Relaxed crystal structures

LiTi3N4 (C2/m), relaxed in r2SCAN:
{"group": "C2/m", "cell": {"a": 9.883, "b": 2.976, "c": 5.151, "beta": 101.2}, "sites": [["Li", "2a", 0, 0, 0], ["Ti", "2d", 0, 0.5, 0.5], ["Ti", "4i", 0.2583, 0, 0.7608], ["N", "4i", 0.1251, 0, 0.3813], ["N", "4i", 0.3653, 0, 0.1355]]}

Ti3B4N (R-3m), relaxed in r2SCAN:
{"group": "R-3m", "cell": {"a": 3.001, "c": 27.035}, "sites": [["Ti", "3a", 0, 0, 0], ["Ti", "6c", 0, 0, 0.1204], ["B", "6c", 0, 0, 0.2722], ["B", "6c", 0, 0, 0.3921], ["N", "3b", 0, 0, 0.5]]}

MgTi4B4N3 (P-3m1), relaxed in r2SCAN:
{"group": "P-3m1", "cell": {"a": 2.996, "c": 14.111}, "sites": [["Mg", "1a", 0, 0, 0], ["N", "2d", "1/3", "2/3", 0.0948], ["Ti", "2d", "2/3", "1/3", 0.1757], ["B", "2c", 0, 0, 0.2907], ["B", "2d", "1/3", "2/3", 0.2998], ["Ti", "2d", "2/3", "1/3", 0.4128], ["N", "1b", 0, 0, 0.5]]}

LiMgTi4N6 (Pmmm), relaxed in r2SCAN:
{"group": "Pmmm", "cell": {"a": 2.986, "b": 9.057, "c": 4.175}, "sites": [["Li", "1a", 0, 0, 0], ["Mg", "1h", 0.5, 0.5, 0.5], ["Ti", "2m", 0, 0.3295, 0], ["Ti", "2p", 0.5, 0.1578, 0.5], ["N", "1c", 0, 0, 0.5], ["N", "1f", 0.5, 0.5, 0], ["N", "2n", 0, 0.3245, 0.5], ["N", "2o", 0.5, 0.181, 0]]}

Ti7B10N2 (R-3m), relaxed in r2SCAN:
{"group": "R-3m", "cell": {"a": 3.004, "c": 63.732}, "sites": [["Ti", "3a", 0, 0, 0], ["Ti", "6c", 0, 0, 0.051], ["Ti", "6c", 0, 0, 0.4237], ["Ti", "6c", 0, 0, 0.4746], ["B", "6c", 0, 0, 0.3085], ["B", "6c", 0, 0, 0.3593], ["B", "6c", 0, 0, 0.2169], ["B", "6c", 0, 0, 0.1155], ["B", "6c", 0, 0, 0.1665], ["N", "6c", 0, 0, 0.2627]]}

Ti7B10N2 (P-6m2), relaxed in r2SCAN:
{"group": "P-6m2", "cell": {"a": 3.004, "c": 21.215}, "sites": [["Ti", "1a", 0, 0, 0], ["Ti", "2h", "1/3", "2/3", 0.1176], ["Ti", "2h", "1/3", "2/3", 0.2714], ["Ti", "2h", "1/3", "2/3", 0.4238], ["B", "2g", 0, 0, 0.1941], ["B", "2i", "2/3", "1/3", 0.1965], ["B", "2g", 0, 0, 0.3476], ["B", "2i", "2/3", "1/3", 0.3479], ["B", "1b", 0, 0, 0.5], ["B", "1f", "2/3", "1/3", 0.5], ["N", "2i", "2/3", "1/3", 0.0598]]}
